Relaxed surfaces of Co6AlSi (P4/mmm)

Miller indices refer to the conventional cell with roughly a = 4.0 Å, c = 5.6 Å. A slab's termination, or an adsorbate's site, needn't be the most stable one. Unless it was free, the lattice is the bulk crystal's, which may come from another functional.

A (112) slab (6 Al, 36 Co and 6 Si atoms, net moment 56.2 μB), relaxed in r2SCAN:
48
Lattice="5.5918 0 0 0 7.9236 0 0 0 23.9887" pbc="T T F"
Al 0 2.014 6.896
Si 0 5.924 7.025
Co 2.796 1.961 7.105
Co 1.456 4.006 7.139
Co 4.135 4.006 7.139
Co 2.796 5.978 7.072
Co 1.396 7.888 7.059
Co 4.196 7.888 7.059
Co 0 0.005 8.973
Al 2.796 0.016 9.021
Co 0 3.981 8.951
Si 2.796 3.964 9.048
Co 1.388 5.923 9.032
Co 4.204 5.923 9.032
Co 1.353 2.022 9.055
Co 4.239 2.022 9.055
Co 1.392 0.054 11.031
Co 4.2 0.054 11.031
Si 0 1.999 11.033
Co 2.796 2.001 10.984
Co 1.386 3.947 10.958
Co 4.206 3.947 10.958
Al 0 5.962 11.035
Co 2.796 5.97 11.011
Co 0 0.034 13.005
Si 2.796 0.037 12.956
Co 1.404 1.981 12.957
Co 4.188 1.981 12.957
Co 0 3.989 12.978
Al 2.796 3.997 12.953
Co 1.41 6.012 13.031
Co 4.182 6.012 13.031
Co 1.443 0.014 14.934
Co 4.149 0.014 14.934
Si 0 5.995 14.94
Al 0 2.02 14.968
Co 2.796 2.03 15.016
Co 1.408 4.036 14.957
Co 4.184 4.036 14.957
Co 2.796 5.978 15.038
Co 1.339 5.953 16.85
Co 4.252 5.953 16.85
Co 0 0.074 16.884
Co 1.4 2.071 16.929
Co 4.192 2.071 16.929
Co 0 3.981 16.917
Si 2.796 4.035 16.964
Al 2.796 0.021 17.093

A (100) slab (3 Al, 18 Co and 3 Si atoms, net moment 28.1 μB), relaxed in r2SCAN with the first 8 atoms held:
24
Lattice="3.954 0 0 0 5.6139 0 0 0 23.9051" pbc="T T F"
Si 1.977 0 10.964
Co 0 1.358 10.964
Co 1.977 2.807 10.964
Co 0 4.256 10.964
Co 0 0 12.941
Co 1.977 1.358 12.941
Al 0 2.807 12.941
Co 1.977 4.256 12.941
Si 1.977 0 6.995
Co 0 1.394 7.01
Co 0 4.22 7.01
Co 1.977 2.807 7.081
Co 0 0 8.908
Co 1.977 1.341 9.016
Al 0 2.807 8.98
Co 1.977 4.273 9.016
Si 1.977 0 14.879
Co 0 1.386 14.922
Co 0 4.228 14.922
Co 1.977 2.807 14.963
Co 1.977 1.329 16.787
Co 1.977 4.285 16.787
Co 0 0 16.877
Al 0 2.807 17.05

A (212) slab (7 Al, 42 Co and 7 Si atoms, net moment 66.6 μB), relaxed in r2SCAN with the first 24 atoms held:
56
Lattice="6.8666 0 0 -2.2769 8.5433 0 0 0 23.7935" pbc="T T F"
Si 3.451 0.005 10.027
Co 4.561 2.131 10.002
Co -1.12 4.276 10.027
Co 0.064 6.422 10.051
Co 1.203 0.321 10.799
Co 2.313 2.446 10.775
Co 3.423 4.572 10.75
Al 4.608 6.718 10.775
Co 5.746 0.616 11.523
Co 0.064 2.762 11.547
Si 1.174 4.888 11.523
Co 2.285 7.014 11.498
Co 3.423 0.912 12.247
Al 4.608 3.058 12.271
Co -1.074 5.204 12.295
Co 0.036 7.33 12.271
Si 1.174 1.228 13.019
Co 2.285 3.354 12.995
Co 3.469 5.5 13.019
Co 4.654 7.645 13.043
Co 1.146 5.795 13.743
Co 5.792 1.544 13.791
Co 0.036 3.67 13.767
Al 2.331 7.941 13.767
Co 0.059 0.925 7.085
Co 2.362 5.285 7.14
Co 1.148 3.127 7.226
Si 3.444 7.399 7.185
Al 0.009 5.572 7.661
Co 4.665 1.244 7.785
Co 5.754 3.371 7.815
Co 1.174 7.72 7.867
Co -1.133 7.891 8.417
Co 2.363 1.488 8.481
Si 3.464 3.635 8.476
Co 4.592 5.783 8.515
Co 2.322 6.131 9.248
Al 0.045 1.831 9.295
Co 1.205 4.029 9.344
Co 3.428 8.257 9.341
Si -1.134 6.109 14.444
Co 3.45 1.814 14.508
Co 4.598 3.964 14.498
Co -0.017 8.249 14.456
Co 1.179 2.124 15.243
Co 3.51 6.443 15.337
Co 0.011 0.062 15.443
Al 2.289 4.309 15.41
Co -0.077 4.616 15.932
Co 1.171 6.744 15.926
Co 4.649 0.314 15.999
Si 5.85 2.442 15.993
Co -1.152 6.904 16.589
Co 3.624 2.572 16.657
Co 4.613 4.769 16.654
Al 2.27 0.512 16.77

A (213) slab (9 Al, 54 Co and 9 Si atoms, net moment 84.6 μB), relaxed in r2SCAN with the first 28 atoms held:
72
Lattice="7.9236 0 0 1.9731 8.6185 0 0 0 25.2971" pbc="T T F"
Co 5.926 5.899 10.513
Co 2.029 5.885 10.576
Si 3.977 7.253 10.866
Al 7.939 7.253 10.866
Co 3.953 0.002 11.156
Co 2.029 8.606 11.218
Co 2.004 1.355 11.508
Co 5.966 1.355 11.508
Co 3.953 2.723 11.798
Co 7.979 2.708 11.861
Si 2.004 4.076 12.151
Al 5.966 4.076 12.151
Co 3.953 5.444 12.441
Co 7.979 5.429 12.504
Co 2.004 6.797 12.794
Co 5.966 6.797 12.794
Co 3.953 8.165 13.084
Co 7.979 8.15 13.146
Al 3.993 0.9 13.436
Si 7.955 0.9 13.436
Co 1.98 2.268 13.726
Co 6.006 2.253 13.789
Co 3.993 3.621 14.079
Co 7.955 3.621 14.079
Co 1.98 4.989 14.369
Co 6.006 4.974 14.431
Al 3.993 6.342 14.721
Si 7.955 6.342 14.721
Al 3.977 8.249 7.081
Si 7.902 8.339 7.18
Co 7.905 0.967 7.362
Co 3.988 0.997 7.491
Co 1.96 2.289 7.747
Co 5.978 2.306 7.703
Co 7.896 3.643 7.999
Co 4.004 3.568 8.079
Al 2.006 5.016 8.182
Si 5.941 4.979 8.31
Co 7.9 6.38 8.561
Co 3.999 6.366 8.674
Co 5.959 7.635 8.732
Co 1.969 7.659 8.758
Co 2.032 0.42 9.337
Co 5.912 0.486 9.329
Si 3.957 1.801 9.634
Al 7.946 1.81 9.595
Co 5.913 3.178 9.912
Co 2.03 3.208 9.951
Co 3.975 4.55 10.194
Co 7.935 4.549 10.183
Co 1.975 7.728 15.031
Co 6.002 7.709 15.05
Co 2.02 0.417 15.383
Co 5.971 0.418 15.409
Co 7.935 1.75 15.614
Co 4.022 1.778 15.66
Si 5.978 3.163 15.903
Al 2.014 3.173 15.989
Co 7.908 4.601 16.411
Co 4.037 4.55 16.459
Co 2.036 5.878 16.666
Co 5.95 5.938 16.698
Co 7.918 7.218 16.9
Co 4.031 7.244 16.97
Si 6.013 8.6 17.323
Al 1.973 8.568 17.435
Co 5.944 1.436 17.49
Co 2.062 1.299 17.555
Co 8.037 2.636 17.787
Co 3.926 2.652 17.857
Co 6.013 3.946 18.029
Co 1.993 4.061 18.2

A (213) slab (9 Al, 54 Co and 9 Si atoms, net moment 84.5 μB), relaxed in r2SCAN with the first 26 atoms held:
72
Lattice="7.9236 0 0 1.9731 8.6185 0 0 0 25.5246" pbc="T T F"
Co 3.953 8.165 10.803
Co 7.979 8.15 10.866
Al 3.993 0.9 11.156
Si 7.955 0.9 11.156
Co 1.98 2.268 11.446
Co 6.006 2.253 11.508
Co 3.993 3.621 11.798
Co 7.955 3.621 11.798
Co 1.98 4.989 12.088
Co 6.006 4.974 12.151
Al 3.993 6.342 12.441
Si 7.955 6.342 12.441
Co 1.98 7.71 12.731
Co 6.006 7.695 12.794
Co 2.02 0.445 13.084
Co 5.982 0.445 13.084
Co 4.033 1.798 13.436
Co 7.93 1.813 13.374
Al 2.02 3.166 13.726
Si 5.982 3.166 13.726
Co 7.93 4.534 14.016
Co 4.033 4.519 14.079
Co 2.02 5.887 14.369
Co 5.982 5.887 14.369
Co 4.033 7.24 14.721
Co 7.93 7.255 14.659
Co 2.191 0.572 7.154
Al 7.967 1.856 7.322
Si 4.004 1.949 7.391
Co 5.949 3.224 7.666
Co 2.026 3.245 7.756
Co 4 4.544 7.974
Co 7.917 4.538 8.021
Co 5.921 5.892 8.298
Co 2.021 5.812 8.358
Si 3.948 7.234 8.52
Al 7.959 7.273 8.468
Co 2.029 8.616 8.94
Co 5.927 8.612 8.88
Co 5.943 1.306 9.027
Co 1.995 1.365 9.226
Co 3.95 2.737 9.59
Co 7.962 2.687 9.617
Si 1.991 4.066 9.908
Al 5.962 4.073 9.893
Co 3.95 5.455 10.189
Co 7.974 5.468 10.234
Co 2.004 6.811 10.477
Co 5.965 6.809 10.482
Al 2.016 8.589 15.014
Si 5.979 8.601 14.988
Co 2.05 1.354 15.323
Co 5.958 1.38 15.309
Co 3.995 2.689 15.698
Co 7.974 2.685 15.663
Co 5.99 4.033 15.908
Co 2.02 4.078 15.967
Si 4.014 5.416 16.189
Al 7.946 5.517 16.454
Co 2.083 6.798 16.726
Co 5.903 6.855 16.652
Co 7.985 8.172 16.879
Co 3.975 8.235 16.976
Co 3.964 0.834 17.173
Co 8.01 0.866 17.257
Si 2.07 2.214 17.582
Al 5.935 2.187 17.698
Co 8.003 3.501 17.794
Co 3.955 3.698 17.792
Co 1.979 4.847 18.135
Co 6.017 4.837 18.077
Co 4.034 6.249 18.292

A (211) slab (7 Al, 42 Co and 7 Si atoms, net moment 65.1 μB), relaxed in r2SCAN with the first 22 atoms held:
56
Lattice="6.8666 0 0 -2.3128 7.5786 0 0 0 25.8262" pbc="T T F"
Co 4.618 3.414 10.819
Co 3.387 7.248 10.791
Al 2.295 2.747 11.227
Si 1.138 6.536 11.227
Co -0.028 2.08 11.634
Co -1.11 5.824 11.662
Co 4.59 1.368 12.07
Co 3.433 5.157 12.07
Co 2.341 0.656 12.505
Co 1.11 4.49 12.478
Si -1.138 3.778 12.913
Al -2.295 7.568 12.913
Co 3.479 3.067 13.348
Co 2.249 6.901 13.321
Co 1.156 2.4 13.756
Co 0 6.189 13.756
Co 5.7 1.733 14.164
Co 4.618 5.477 14.192
Si 3.451 1.021 14.6
Al 2.295 4.81 14.6
Co 1.203 0.309 15.035
Co -0.028 4.143 15.008
Co -1.095 5.853 7.254
Co 3.438 5.14 7.462
Co 4.757 1.443 7.612
Al 2.361 0.71 7.82
Si 1.139 4.486 7.968
Co 6.84 0.023 8.264
Co 5.712 3.728 8.262
Co 2.282 6.86 8.525
Co 3.373 3.094 8.585
Co 1.135 2.417 9.092
Co 0.067 6.224 9.2
Al 4.583 5.503 9.538
Si 5.779 1.724 9.602
Co 3.488 0.992 9.987
Co 2.263 4.854 10.009
Co 1.141 0.363 10.346
Co -0.004 4.107 10.32
Co 4.593 3.416 15.506
Co 3.425 7.254 15.462
Co 2.333 2.709 15.826
Co 1.118 6.569 15.846
Si -1.144 5.826 16.206
Al 0.011 2.046 16.305
Co 4.543 1.35 16.68
Co 3.419 5.158 16.671
Co 1.177 4.467 17.224
Co 2.337 0.705 17.301
Co -2.238 7.478 17.508
Co -1.119 3.808 17.551
Si 3.465 3.094 17.864
Al 2.228 6.862 18.043
Co -0.21 6.109 18.243
Co 1.238 2.446 18.323
Co 4.467 5.433 18.702

A (111) slab (5 Al, 30 Co and 5 Si atoms, net moment 47.1 μB), relaxed in r2SCAN with the first 16 atoms held:
40
Lattice="5.5918 0 0 2.7959 6.2716 0 0 0 25.8875" pbc="T T F"
Co 4.194 4.371 10.723
Co 6.99 4.371 10.723
Si 2.796 2.532 11.369
Co 5.592 2.532 11.369
Co 1.398 0.693 12.015
Co 4.194 0.693 12.015
Co 2.796 5.045 12.621
Al 5.592 5.045 12.621
Co 1.398 3.125 13.226
Co 4.194 3.125 13.226
Co 2.796 1.286 13.872
Si 5.592 1.286 13.872
Co 4.194 5.719 14.518
Co 6.99 5.719 14.518
Al 2.796 3.798 15.123
Co 5.592 3.798 15.123
Co 4.287 3.23 7.11
Co 6.897 3.23 7.11
Al 2.796 1.278 7.485
Co 5.592 1.326 7.69
Co 4.174 5.627 8.227
Co 7.009 5.627 8.227
Co 2.796 3.8 8.748
Si 5.592 3.77 8.933
Co 1.443 1.922 9.536
Co 4.149 1.922 9.536
Co 5.592 6.264 10.043
Al 5.592 0.02 10.11
Co 1.382 1.89 15.75
Co 4.21 1.89 15.75
Si 2.796 0.064 16.339
Co 5.592 0.053 16.407
Co 4.217 4.453 16.986
Co 6.967 4.453 16.986
Al 5.592 2.546 17.737
Co 2.796 2.658 17.755
Co 1.484 0.605 18.166
Co 4.108 0.605 18.166
Si 2.796 5.127 18.726
Co 5.592 5.007 18.875

A (211) slab (7 Al, 42 Co and 7 Si atoms, net moment 65.2 μB), relaxed in r2SCAN with the first 20 atoms held:
56
Lattice="6.8666 0 0 -2.3128 7.5786 0 0 0 25.4182" pbc="T T F"
Si 5.728 1.716 10.819
Al 4.572 5.505 10.819
Co 2.249 4.838 11.227
Co 3.479 1.004 11.254
Co 1.156 0.337 11.662
Co 0 4.126 11.662
Co 4.618 3.414 12.097
Co 3.387 7.248 12.07
Al 2.295 2.747 12.505
Si 1.138 6.536 12.505
Co -0.028 2.08 12.913
Co -1.11 5.824 12.94
Co 4.59 1.368 13.348
Co 3.433 5.157 13.348
Co 2.341 0.656 13.784
Co 1.11 4.49 13.756
Si -1.138 3.778 14.192
Al -2.295 7.568 14.192
Co 3.479 3.067 14.627
Co 2.249 6.901 14.6
Co 1.031 0.277 7.107
Co 0.126 4.193 7.212
Al 4.646 3.456 7.459
Si 3.413 7.23 7.642
Co 2.219 2.804 7.922
Co 1.139 6.477 7.892
Co -0.024 2.043 8.136
Co -1.193 5.848 8.218
Co 3.412 5.147 8.698
Co 4.628 1.392 8.756
Al 2.31 0.675 9.089
Si 1.158 4.504 9.185
Co 6.852 0.036 9.628
Co -1.117 3.747 9.605
Co 3.422 3.087 9.949
Co 2.276 6.881 9.914
Co 1.105 2.415 10.373
Co 0.02 6.182 10.427
Co 1.158 2.399 15.053
Co 0.003 6.188 15.076
Co 5.694 1.741 15.464
Co 4.623 5.46 15.452
Si 3.399 1.023 15.783
Al 2.295 4.789 15.844
Co -0.061 4.098 16.245
Co 1.141 0.324 16.282
Co 3.478 7.205 16.797
Co 4.605 3.454 16.895
Co 2.349 2.72 17.243
Co 1.197 6.572 17.19
Si -1.105 5.849 17.534
Al -0.029 2.041 17.668
Co 4.381 1.283 17.81
Co 3.446 5.172 17.933
Co 1.103 4.477 18.189
Co 2.153 0.582 18.305

A (311) slab (9 Al, 54 Co and 9 Si atoms, net moment 85.6 μB), relaxed in r2SCAN with the first 26 atoms held:
72
Lattice="6.8666 0 0 -0.0359 10.4731 0 0 0 25.0042" pbc="T T F"
Co 5.756 2.963 10.671
Co 2.305 8.2 10.671
Co 3.433 2.239 10.967
Al -0.018 7.476 10.967
Co 1.11 1.515 11.262
Co 4.526 6.752 11.262
Si 5.728 0.742 11.577
Co 2.277 5.979 11.577
Co 0.028 5.206 11.892
Co 3.444 10.443 11.892
Al 4.572 4.482 12.187
Co 1.12 9.719 12.187
Co 2.249 3.758 12.482
Co 5.664 8.995 12.482
Co 0 2.986 12.797
Si 3.415 8.222 12.797
Co 4.618 2.213 13.112
Co 1.167 7.45 13.112
Al 2.295 1.489 13.408
Co 5.71 6.725 13.408
Co 6.838 0.765 13.703
Co 3.387 6.001 13.703
Si 1.138 5.229 14.018
Co 4.554 10.465 14.018
Co 5.756 4.456 14.333
Co 2.305 9.693 14.333
Co 2.454 6.777 7.191
Al 0.126 5.986 7.292
Co 3.451 0.707 7.521
Co 1.103 10.435 7.637
Co 4.585 5.409 7.703
Co 2.326 4.546 7.939
Si 5.683 9.689 8.04
Co 3.399 8.925 8.195
Co 0.093 3.727 8.335
Al 4.593 2.999 8.373
Co 1.058 8.256 8.405
Co 2.249 2.299 8.775
Co 5.688 7.459 8.799
Co 6.856 1.485 8.968
Si 3.436 6.764 9.218
Co 4.652 0.77 9.499
Co 1.18 5.962 9.488
Al 2.311 0.004 9.746
Co 5.741 5.206 9.723
Co 3.429 4.488 10.041
Co 6.82 9.755 10.103
Co 4.557 8.965 10.29
Si 1.174 3.724 10.389
Al -0.017 8.965 14.639
Co 3.424 3.747 14.657
Co 1.116 3.01 14.926
Co 4.498 8.244 14.887
Si 5.713 2.224 15.153
Co 2.259 7.492 15.321
Co 3.426 1.461 15.526
Co 0.01 6.666 15.464
Co 1.19 0.722 15.926
Al 4.537 5.961 15.858
Co 2.215 5.217 16.12
Co 5.732 10.462 16.197
Si 3.46 9.705 16.5
Co 0.028 4.456 16.632
Co 4.661 3.655 16.725
Co 1.122 9.026 16.795
Co 5.666 8.16 16.961
Al 2.239 2.96 17.135
Co 6.65 2.152 17.211
Co 3.368 7.491 17.357
Si 1.074 6.739 17.524
Co 4.426 1.414 17.582
Co 5.737 6.018 17.894

A (311) slab (9 Al, 54 Co and 9 Si atoms, net moment 85 μB), relaxed in r2SCAN with the first 28 atoms held:
72
Lattice="6.8666 0 0 -0.0359 10.4731 0 0 0 24.6892" pbc="T T F"
Si 1.138 3.736 10.356
Co 4.554 8.972 10.356
Co 5.756 2.963 10.671
Co 2.305 8.2 10.671
Co 3.433 2.239 10.967
Al -0.018 7.476 10.967
Co 1.11 1.515 11.262
Co 4.526 6.752 11.262
Si 5.728 0.742 11.577
Co 2.277 5.979 11.577
Co 0.028 5.206 11.892
Co 3.444 10.443 11.892
Al 4.572 4.482 12.187
Co 1.12 9.719 12.187
Co 2.249 3.758 12.482
Co 5.664 8.995 12.482
Co 0 2.986 12.797
Si 3.415 8.222 12.797
Co 4.618 2.213 13.112
Co 1.167 7.45 13.112
Al 2.295 1.489 13.408
Co 5.71 6.725 13.408
Co 6.838 0.765 13.703
Co 3.387 6.001 13.703
Si 1.138 5.229 14.018
Co 4.554 10.465 14.018
Co 5.756 4.456 14.333
Co 2.305 9.693 14.333
Co 5.802 1.296 7.127
Co 2.435 6.774 7.191
Al 0.105 6.024 7.29
Co 3.518 0.694 7.499
Co 1.153 0.03 7.634
Co 4.564 5.425 7.698
Co 2.299 4.546 7.938
Si 5.675 9.635 7.995
Co 0.055 3.714 8.249
Co 3.393 8.901 8.228
Al 4.537 3.02 8.364
Co 1.037 8.263 8.403
Co 2.234 2.281 8.79
Co 5.663 7.462 8.814
Co 0.035 1.519 9.059
Si 3.415 6.764 9.221
Co 4.651 0.76 9.522
Co 1.162 5.959 9.485
Co 5.727 5.199 9.708
Al 2.279 10.462 9.737
Co 3.412 4.485 10.04
Co 6.81 9.754 10.086
Co 3.425 3.749 14.641
Al -0.017 8.97 14.632
Co 1.112 3.024 14.932
Co 4.503 8.213 14.895
Si 5.735 2.217 15.134
Co 2.252 7.476 15.274
Co 3.431 1.472 15.512
Co -0.014 6.678 15.474
Co 1.202 0.729 15.937
Al 4.589 5.932 15.981
Co 2.258 5.214 16.124
Co 5.789 0.012 16.197
Si 3.466 9.75 16.478
Co 0.013 4.546 16.637
Co 4.652 3.566 16.656
Co 1.124 9.014 16.786
Co 5.651 8.224 16.931
Al 2.218 2.963 17.137
Co 6.645 2.166 17.209
Co 3.319 7.608 17.312
Si 1.116 6.727 17.44
Co 4.405 1.385 17.599

A (114) slab (9 Al, 54 Co and 9 Si atoms, net moment 84.7 μB), relaxed in r2SCAN:
72
Lattice="5.5918 0 0 0 12.5136 0 0 0 25.2274" pbc="T T F"
Co 1.368 0.618 7.136
Co 4.224 0.618 7.136
Si 2.796 2.462 7.614
Al 0 8.794 7.638
Co 0 2.43 7.68
Co 2.796 8.854 7.754
Co 1.388 4.295 8.224
Co 4.204 4.295 8.224
Co 1.433 10.724 8.234
Co 4.159 10.724 8.234
Al 2.796 6.265 8.718
Co 2.796 0.021 8.822
Co 0 6.189 8.82
Si 0 0.032 8.934
Co 1.418 1.872 9.536
Co 4.174 1.872 9.536
Co 1.387 8.135 9.5
Co 4.204 8.135 9.5
Co 0 10.057 9.998
Al 0 3.779 10.121
Co 2.796 3.785 10.072
Si 2.796 10.036 10.09
Co 1.405 11.881 10.712
Co 4.186 11.881 10.712
Co 1.42 5.681 10.757
Co 4.171 5.681 10.757
Co 2.796 7.538 11.335
Co 0 1.271 11.406
Al 2.796 1.258 11.426
Si 0 7.527 11.356
Co 1.386 9.397 11.894
Co 4.206 9.397 11.894
Co 1.401 3.181 12.042
Co 4.191 3.181 12.042
Co 0 5.037 12.614
Si 2.796 5.037 12.614
Al 0 11.294 12.614
Co 2.796 11.294 12.614
Co 1.401 6.893 13.185
Co 4.191 6.893 13.185
Co 1.386 0.677 13.333
Co 4.206 0.677 13.333
Co 0 8.803 13.821
Al 2.796 8.816 13.801
Si 0 2.547 13.872
Co 2.796 2.536 13.892
Co 1.42 4.393 14.47
Co 4.171 4.393 14.47
Co 1.405 10.707 14.515
Co 4.186 10.707 14.515
Si 2.796 0.038 15.138
Al 0 6.295 15.106
Co 0 0.017 15.23
Co 2.796 6.289 15.155
Co 1.387 1.938 15.727
Co 4.204 1.938 15.727
Co 1.418 8.202 15.691
Co 4.174 8.202 15.691
Si 0 10.042 16.294
Co 0 3.885 16.407
Co 2.796 10.053 16.405
Al 2.796 3.809 16.51
Co 1.388 5.779 17.004
Co 4.204 5.779 17.004
Co 1.433 11.864 16.993
Co 4.159 11.864 16.993
Co 2.796 1.22 17.473
Co 0 7.644 17.548
Al 0 1.28 17.589
Si 2.796 7.612 17.614
Co 1.368 9.456 18.091
Co 4.224 9.456 18.091

A (101) slab (8 Al, 48 Co and 8 Si atoms, net moment 75.1 μB), relaxed in r2SCAN:
64
Lattice="6.8666 0 0 0 7.908 0 0 0 26.9507" pbc="T T F"
Al 2.29 7.9 7.144
Si 5.666 5.918 7.275
Co 0.066 3.94 7.821
Co 6.82 0 7.875
Co 3.47 2.029 7.996
Co 3.42 5.908 8.02
Co 4.665 3.946 8.522
Co 1.089 5.942 8.529
Co 4.556 7.901 8.47
Co 1.159 1.947 8.645
Co 5.717 1.959 9.293
Co 2.364 3.959 9.268
Co 2.344 7.905 9.54
Co 5.672 5.95 9.568
Al 0.041 3.949 10.21
Al 0.002 0.008 10.276
Si 3.492 1.985 10.284
Si 3.426 5.932 10.312
Co 4.546 0.002 11.024
Co 4.57 3.968 11.006
Co 1.213 1.98 11.084
Co 1.191 5.933 11.08
Co 5.741 1.972 11.792
Co 2.33 3.964 11.771
Co 5.745 5.938 11.92
Co 2.302 7.901 11.896
Co 3.427 1.984 12.631
Co 0.057 0.005 12.725
Co 0.078 3.945 12.662
Co 3.413 5.928 12.673
Al 4.592 0.003 13.491
Si 1.185 1.974 13.474
Al 4.623 3.957 13.46
Si 1.164 5.928 13.477
Co 2.291 3.959 14.226
Co 5.802 1.974 14.278
Co 5.788 5.938 14.32
Co 2.271 7.899 14.288
Co 3.47 1.984 15.031
Co 0.047 3.947 15.055
Co 0.018 0.01 15.179
Co 3.474 5.926 15.158
Co 4.645 0.014 15.945
Co 1.158 1.979 15.871
Co 4.669 3.956 15.927
Co 1.136 5.934 15.867
Si 5.789 1.978 16.638
Al 2.347 3.962 16.675
Si 5.723 5.939 16.667
Al 2.308 7.903 16.741
Co 3.543 1.996 17.383
Co 0.005 3.951 17.41
Co 6.851 0.005 17.683
Co 3.499 5.913 17.658
Co 1.189 5.901 18.305
Co 1.259 1.988 18.422
Co 4.55 7.9 18.428
Co 4.659 3.947 18.48
Co 5.795 1.954 18.931
Co 5.745 5.983 18.955
Co 2.396 3.954 19.076
Co 2.283 7.894 19.13
Si 3.55 1.964 19.675
Al 0.058 3.946 19.806

A (113) slab (7 Al, 42 Co and 7 Si atoms, net moment 65.8 μB), relaxed in r2SCAN with the first 20 atoms held:
56
Lattice="5.5918 0 0 2.7959 10.093 0 0 0 24.4792" pbc="T T F"
Co 2.796 8.568 10.471
Si 5.592 8.568 10.471
Co 1.398 0.392 10.822
Co 4.194 0.392 10.822
Al 2.796 2.36 11.249
Co 5.592 2.36 11.249
Co 1.398 4.328 11.675
Co 4.194 4.328 11.675
Si 2.796 6.245 12.026
Co 5.592 6.245 12.026
Co 4.194 8.162 12.377
Co 6.99 8.162 12.377
Co 2.796 0.037 12.804
Al 5.592 0.037 12.804
Co 1.398 2.004 13.23
Co 4.194 2.004 13.23
Co 2.796 3.921 13.581
Si 5.592 3.921 13.581
Co 4.194 5.838 13.932
Co 6.99 5.838 13.932
Co 1.378 1.204 7.114
Co 4.214 1.204 7.114
Si 2.796 3.107 7.359
Co 5.592 3.073 7.421
Co 1.388 5.01 7.758
Co 4.204 5.01 7.758
Al 2.796 7.04 8.011
Co 5.592 6.968 8.195
Co 4.24 8.98 8.578
Co 6.944 8.98 8.578
Co 2.796 0.78 8.851
Si 5.592 0.792 8.95
Co 1.409 2.725 9.321
Co 4.183 2.725 9.321
Co 2.796 4.686 9.639
Al 5.592 4.694 9.696
Co 4.158 6.65 10.115
Co 7.025 6.65 10.115
Co 2.796 7.796 14.429
Al 5.592 7.815 14.37
Co 4.191 9.803 14.76
Co 6.993 9.803 14.76
Si 2.796 1.621 15.102
Co 5.592 1.605 15.163
Co 1.377 3.535 15.477
Co 4.214 3.535 15.477
Co 5.592 5.55 15.926
Al 2.796 5.478 15.998
Co 4.203 7.484 16.324
Co 6.981 7.484 16.324
Si 2.796 9.391 16.696
Co 5.592 9.359 16.667
Co 1.436 1.205 16.955
Co 4.156 1.205 16.955
Co 2.796 3.125 17.371
Al 5.592 3.138 17.451

A (210) slab (6 Al, 36 Co and 6 Si atoms, net moment 57.5 μB), relaxed in r2SCAN with the first 16 atoms held:
48
Lattice="5.6139 0 0 0 8.8415 0 0 0 23.7456" pbc="T T F"
Co 1.358 0 10.547
Co 4.256 0 10.547
Si 0 4.421 10.547
Co 2.807 4.421 10.547
Co 1.358 2.652 11.431
Co 4.256 2.652 11.431
Co 0 7.073 11.431
Al 2.807 7.073 11.431
Si 0 0.884 12.315
Co 2.807 0.884 12.315
Co 1.358 5.305 12.315
Co 4.256 5.305 12.315
Co 0 3.537 13.199
Al 2.807 3.537 13.199
Co 1.358 7.957 13.199
Co 4.256 7.957 13.199
Co 1.331 7.224 7.109
Co 4.282 7.224 7.109
Si 0 2.602 7.22
Co 2.807 2.636 7.175
Al 2.807 5.345 7.758
Co 0 5.387 7.774
Co 1.406 0.821 7.867
Co 4.208 0.821 7.867
Co 2.807 7.942 8.735
Co 1.38 3.594 8.788
Co 4.233 3.594 8.788
Si 0 7.943 8.86
Co 0 1.75 9.584
Al 2.807 1.769 9.654
Co 1.378 6.154 9.664
Co 4.235 6.154 9.664
Si 0 6.182 14.045
Co 1.351 1.77 14.06
Co 4.263 1.77 14.06
Co 2.807 6.21 14.12
Co 1.388 4.421 14.964
Co 4.226 4.421 14.964
Al 2.807 8.82 14.974
Co 0 8.839 15.076
Co 2.807 2.597 15.847
Si 0 2.685 15.833
Co 1.285 7.032 15.818
Co 4.328 7.032 15.818
Co 1.381 0.937 16.659
Co 4.232 0.937 16.659
Co 0 5.17 16.72
Al 2.807 5.332 16.739
